Relaxed surfaces of TaMg2N3 (Fddd)

Miller indices refer to the conventional cell with roughly a = 6.1 Å, b = 8.6 Å, c = 18.2 Å. A slab's termination, or an adsorbate's site, needn't be the most stable one. Unless it was free, the lattice is the bulk crystal's, which may come from another functional.

A (010) slab (24 Mg, 36 N and 12 Ta atoms), relaxed in r2SCAN:
72
Lattice="6.1594 0 0 -3.0797 9.2429 0 0 0 26.0121" pbc="T T F"
N 2.239 0.689 7.45
Mg 3.776 2.269 7.495
Mg 0.843 2.352 7.495
N 2.381 3.932 7.45
Mg 0.764 5.441 7.51
N -0.879 6.941 7.486
N 2.419 6.923 7.486
Mg 0.776 8.423 7.51
N 5.435 0.68 7.63
N -0.815 3.941 7.63
Ta 3.731 5.36 7.673
Ta -2.191 8.504 7.673
Ta 5.279 0.781 9.648
Ta -0.659 3.841 9.648
N 3.858 5.34 9.628
N -2.318 8.524 9.628
Mg 2.291 0.818 9.741
N 0.675 2.323 9.725
N 3.945 2.299 9.725
Mg 2.329 3.803 9.741
Mg 2.279 6.902 9.73
Mg -0.739 6.963 9.73
N 0.725 5.327 9.809
N 0.815 8.538 9.809
N 5.354 0.69 11.82
N -0.734 3.931 11.82
Mg 0.751 2.261 11.908
Mg 3.868 2.36 11.908
Ta 0.707 5.37 11.949
Mg 3.837 5.435 11.891
N -0.678 6.922 11.91
N 2.218 6.942 11.91
Mg -2.297 8.43 11.891
Ta 0.833 8.494 11.949
N 2.346 0.701 11.996
N 2.273 3.92 11.996
N 0.806 5.323 14.016
N 0.734 8.541 14.016
Ta 2.247 0.749 14.063
Mg 5.377 0.813 14.121
N 0.862 2.301 14.102
N 3.758 2.321 14.102
Mg -0.757 3.808 14.121
Ta 2.373 3.873 14.063
Mg -0.788 6.883 14.104
Mg 2.328 6.982 14.104
N 3.814 5.312 14.192
N -2.274 8.553 14.192
N 2.265 0.705 16.203
N 2.354 3.916 16.203
Mg 0.801 2.341 16.282
Mg 3.818 2.28 16.282
Mg 0.751 5.44 16.271
N -0.865 6.944 16.287
N 2.405 6.92 16.287
Mg 0.789 8.425 16.271
N 5.398 0.719 16.384
N -0.778 3.903 16.384
Ta 3.739 5.402 16.365
Ta -2.199 8.462 16.365
Ta 5.271 0.738 18.339
Ta -0.651 3.883 18.339
N 3.895 5.302 18.382
N -2.355 8.563 18.382
Mg 2.304 0.82 18.502
N 0.661 2.32 18.527
N 3.958 2.302 18.527
Mg 2.316 3.802 18.502
Mg 2.236 6.89 18.517
Mg -0.696 6.974 18.517
N 0.699 5.311 18.562
N 0.841 8.553 18.562

A (103) slab (40 Mg, 60 N and 20 Ta atoms), relaxed in r2SCAN:
120
Lattice="8.7521 0 0 0 13.0688 0 0 0 23.7695" pbc="T T F"
N 5.357 0.994 7.408
N 1.228 1.076 7.433
N 7.771 7.529 7.408
N 3.148 7.61 7.433
Mg 7.692 1.167 7.474
Mg 5.514 3.207 7.498
Mg 1.071 3.261 7.529
N 7.672 3.383 7.47
N 1.02 5.519 7.51
Mg 3.281 5.472 7.477
Mg 5.436 7.702 7.474
Mg 7.614 9.741 7.498
Mg 3.305 9.796 7.529
N 5.456 9.917 7.47
Mg 1.095 12.007 7.477
N 3.357 12.054 7.51
Ta 3.226 1.029 7.648
N 3.294 3.193 7.621
N 5.584 5.479 7.618
Ta 1.15 7.564 7.648
N 1.082 9.728 7.621
N 7.544 12.014 7.618
Ta 7.658 5.395 7.661
Ta 5.47 11.929 7.661
N 3.285 1.126 9.616
Ta 3.35 3.34 9.639
N 7.6 5.44 9.622
N 1.091 7.66 9.616
Ta 1.026 9.874 9.639
N 5.529 11.975 9.622
Mg 1.082 1.094 9.662
Mg 5.481 1.14 9.71
Mg 7.639 3.222 9.678
N 5.372 3.343 9.734
N 3.373 5.383 9.685
Ta 5.429 5.539 9.691
Mg 3.295 7.628 9.662
Mg 7.647 7.675 9.71
Mg 5.489 9.757 9.678
N 7.757 9.877 9.734
N 1.003 11.918 9.685
Ta 7.699 12.073 9.691
N 7.662 1.027 9.755
N 1.179 3.296 9.794
Mg 1.118 5.448 9.752
N 5.467 7.562 9.755
N 3.197 9.83 9.794
Mg 3.258 11.983 9.752
Ta 1.162 3.21 11.803
N 3.205 3.24 11.819
Mg 7.668 5.398 11.843
N 5.493 5.517 11.807
Ta 3.214 9.744 11.803
N 1.171 9.775 11.819
Mg 5.46 11.932 11.843
N 7.635 12.052 11.807
Mg 3.302 1.049 11.866
N 1.023 1.171 11.897
N 7.729 3.189 11.872
Mg 5.45 3.311 11.903
Mg 3.292 5.497 11.926
Mg 1.074 7.583 11.866
N 3.353 7.705 11.897
N 5.399 9.724 11.872
Mg 7.678 9.845 11.903
Mg 1.084 12.031 11.926
N 5.547 1.12 11.951
Ta 7.59 1.15 11.966
N 1.117 5.377 11.963
Ta 5.538 7.684 11.966
N 7.581 7.654 11.951
N 3.259 11.911 11.963
N 3.38 1.017 14.036
N 7.573 1.064 13.975
N 1.091 3.332 14.015
Mg 5.494 5.446 14.018
N 0.996 7.552 14.036
N 5.555 7.598 13.975
N 3.286 9.867 14.015
Mg 7.634 11.98 14.018
Ta 5.402 1.02 14.13
Mg 1.113 1.138 14.092
Mg 3.271 3.22 14.06
Mg 7.671 3.266 14.108
Ta 1.053 5.356 14.079
N 3.223 5.454 14.147
N 7.749 5.511 14.085
Ta 7.726 7.555 14.13
Mg 3.263 7.672 14.092
Mg 1.105 9.754 14.06
Mg 5.458 9.801 14.108
Ta 3.323 11.89 14.079
N 1.153 11.988 14.147
N 5.38 12.045 14.085
N 5.467 3.234 14.153
N 7.661 9.769 14.153
N 5.458 1.167 16.148
Ta 5.526 3.331 16.122
Ta 3.282 5.499 16.109
N 7.67 7.701 16.148
Ta 7.602 9.865 16.122
Ta 1.094 12.034 16.109
Mg 7.681 1.099 16.241
N 1.208 5.415 16.151
Mg 5.447 7.633 16.241
N 3.168 11.949 16.151
N 1.08 0.977 16.3
Mg 3.238 1.153 16.271
Mg 1.06 3.193 16.296
N 7.524 3.284 16.336
N 5.396 5.375 16.26
Mg 7.657 5.422 16.292
N 3.296 7.511 16.3
Mg 1.138 7.688 16.271
Mg 3.316 9.727 16.296
N 5.604 9.818 16.336
N 7.733 11.909 16.26
Mg 5.471 11.956 16.292
N 3.395 3.366 16.361
N 0.981 9.9 16.361

A (102) slab (32 Mg, 48 N and 16 Ta atoms), relaxed in r2SCAN:
96
Lattice="8.7521 0 0 4.3761 11.1072 0 0 0 24.7707" pbc="T T F"
N 5.304 3.392 7.29
Mg 7.417 3.297 7.371
N 10.051 3.536 7.403
Ta 3.384 3.216 7.561
Mg 1.083 1.307 7.909
Mg 5.471 1.317 7.942
N 3.269 1.378 7.927
N 7.67 1.339 7.976
N 5.366 10.317 8.265
N 9.979 10.372 8.282
Mg 7.694 10.42 8.358
Ta 11.971 10.425 8.491
Mg 9.867 8.317 8.747
N 3.361 8.388 8.751
N 7.567 8.362 8.876
Ta 5.466 8.344 8.958
N 5.46 6.326 9.148
Ta 9.818 4.155 9.233
N 9.85 6.162 9.233
Mg 3.341 6.309 9.211
Mg 7.585 6.258 9.219
N 3.22 4.011 9.374
N 7.726 3.993 9.39
Mg 5.468 4.196 9.389
N 0.995 2.022 10.016
Ta 7.732 1.993 10.02
Mg 3.224 1.816 10.075
N 5.56 1.949 10.098
N 12.039 10.928 10.396
Mg 5.493 10.919 10.525
Mg 9.833 10.877 10.471
N 7.651 10.82 10.577
N 5.508 8.754 10.85
N 9.77 8.708 10.916
Ta 7.795 8.787 10.898
Mg 11.982 8.771 10.946
Ta 9.847 6.515 11.345
Mg 5.478 6.58 11.311
N 7.758 6.694 11.339
N 3.181 6.653 11.384
N 9.849 4.547 11.634
Mg 3.271 4.448 11.653
N 5.477 4.435 11.79
Mg 7.655 4.534 11.757
Ta 5.447 2.373 12.045
N 3.359 2.275 12.148
N 7.59 2.328 12.053
Mg 1.102 2.41 12.146
Mg 7.65 0.158 12.625
N 5.393 0.293 12.623
N 1.162 0.24 12.717
Ta 3.305 0.195 12.726
Mg 5.473 9.141 13.013
N 7.651 9.24 12.981
N 12.031 9.129 13.137
Mg 9.857 9.228 13.117
N 5.37 6.981 13.432
N 9.947 7.022 13.387
Ta 3.281 7.161 13.425
Mg 7.65 7.096 13.46
Mg 9.899 4.904 13.825
Ta 5.333 4.888 13.872
N 7.62 4.922 13.921
N 3.359 4.968 13.855
Mg 7.635 2.757 14.246
N 5.477 2.855 14.194
Mg 3.295 2.799 14.299
N 1.089 2.747 14.375
N 3.192 0.619 14.672
Mg 5.528 0.752 14.696
N 7.758 0.546 14.755
Ta 1.02 0.575 14.751
Mg 7.66 9.479 15.382
N 5.402 9.683 15.38
N 9.908 9.664 15.396
N 3.278 7.513 15.538
Ta 12.062 9.52 15.537
N 7.668 7.349 15.623
Mg 5.543 7.417 15.552
Mg 9.788 7.366 15.56
Ta 7.662 5.331 15.812
N 5.561 5.314 15.894
N 9.767 5.287 16.02
Mg 3.261 5.358 16.023
Ta 9.909 3.251 16.279
Mg 5.434 3.256 16.412
N 3.149 3.304 16.489
N 7.762 3.359 16.505
N 1.082 1.229 16.794
N 5.483 1.19 16.843
Mg 3.281 1.251 16.829
Mg 7.669 1.261 16.862
Ta 9.744 10.459 17.21
N 11.829 10.14 17.368
Mg 5.712 10.379 17.4
N 7.824 10.283 17.481
